Relaxed structures: MgHCl

Biaxial strain was applied to MgHCl in the (11-20) plane. Positive strain is tensile. Indices refer to the conventional cell of the ordered crystal (P63/mmc). The atoms and the rest of the lattice relaxed, so that the only stress is the imposed one.

MgHCl (P63/mmc), unstable to distortion according to a learned potential, relaxed in r2SCAN (VASP):
{"group": "P6_3/mmc", "cell": {"a": 4.374, "c": 7.087}, "sites": [["Cl", "2d", "1/3", "2/3", 0.75], ["H", "2a", 0, 0, 0], ["Mg", "2b", 0, 0, 0.25]]}

MgHCl (P63/mmc), unstable to distortion according to a learned potential, relaxed in PBEsol (GPAW):
{"group": "P6_3/mmc", "cell": {"a": 4.367, "c": 7.127}, "sites": [["Cl", "2d", "1/3", "2/3", 0.75], ["H", "2a", 0, 0, 0], ["Mg", "2b", 0, 0, 0.25]]}

MgHCl (P63/mmc), +0.75% biaxial strain in the (11-20) plane, relaxed in r2SCAN (VASP):
{"group": "Cmcm", "cell": {"a": 4.338, "b": 7.634, "c": 7.14}, "sites": [["Cl", "4c", 0, 0.33, 0.75], ["H", "4a", 0, 0, 0], ["Mg", "4c", 0, 0.0018, 0.25]]}

MgHCl (P63/mmc), +0.75% biaxial strain in the (11-20) plane, relaxed in PBEsol (GPAW):
{"group": "Cmcm", "cell": {"a": 4.33, "b": 7.621, "c": 7.18}, "sites": [["Cl", "4c", 0, 0.3295, 0.75], ["H", "4a", 0, 0, 0], ["Mg", "4c", 0, 0.0023, 0.25]]}

MgHCl (P63/mmc), +1.5% biaxial strain in the (11-20) plane, relaxed in r2SCAN (VASP):
{"group": "Cmcm", "cell": {"a": 4.299, "b": 7.69, "c": 7.193}, "sites": [["Cl", "4c", 0, 0.3261, 0.75], ["H", "4a", 0, 0, 0], ["Mg", "4c", 0, 0.0042, 0.25]]}

MgHCl (P63/mmc), +1.5% biaxial strain in the (11-20) plane, relaxed in PBEsol (GPAW):
{"group": "Cmcm", "cell": {"a": 4.294, "b": 7.677, "c": 7.234}, "sites": [["Cl", "4c", 0, 0.326, 0.75], ["H", "4a", 0, 0, 0], ["Mg", "4c", 0, 0.0042, 0.25]]}

MgHCl (P63/mmc), +2.25% biaxial strain in the (11-20) plane, relaxed in r2SCAN (VASP):
{"group": "Cmcm", "cell": {"a": 4.262, "b": 7.747, "c": 7.246}, "sites": [["Cl", "4c", 0, 0.3229, 0.75], ["H", "4a", 0, 0, 0], ["Mg", "4c", 0, 0.0059, 0.25]]}

MgHCl (P63/mmc), +2.25% biaxial strain in the (11-20) plane, relaxed in PBEsol (GPAW):
{"group": "Cmcm", "cell": {"a": 4.258, "b": 7.734, "c": 7.287}, "sites": [["Cl", "4c", 0, 0.3227, 0.75], ["H", "4a", 0, 0, 0], ["Mg", "4c", 0, 0.0059, 0.25]]}

MgHCl (P63/mmc), +2.25% biaxial strain in the (11-20) plane, other dimensions held, relaxed in r2SCAN (VASP):
{"group": "Cmcm", "cell": {"a": 4.374, "b": 7.747, "c": 7.246}, "sites": [["Cl", "4c", 0, 0.3285, 0.75], ["H", "4a", 0, 0, 0], ["Mg", "4c", 0, 0.0031, 0.25]]}

MgHCl (P63/mmc), +2.25% biaxial strain in the (11-20) plane, other dimensions held, relaxed in PBEsol (GPAW):
{"group": "Cmcm", "cell": {"a": 4.367, "b": 7.734, "c": 7.287}, "sites": [["Cl", "4c", 0, 0.3283, 0.75], ["H", "4a", 0, 0, 0], ["Mg", "4c", 0, 0.0032, 0.25]]}
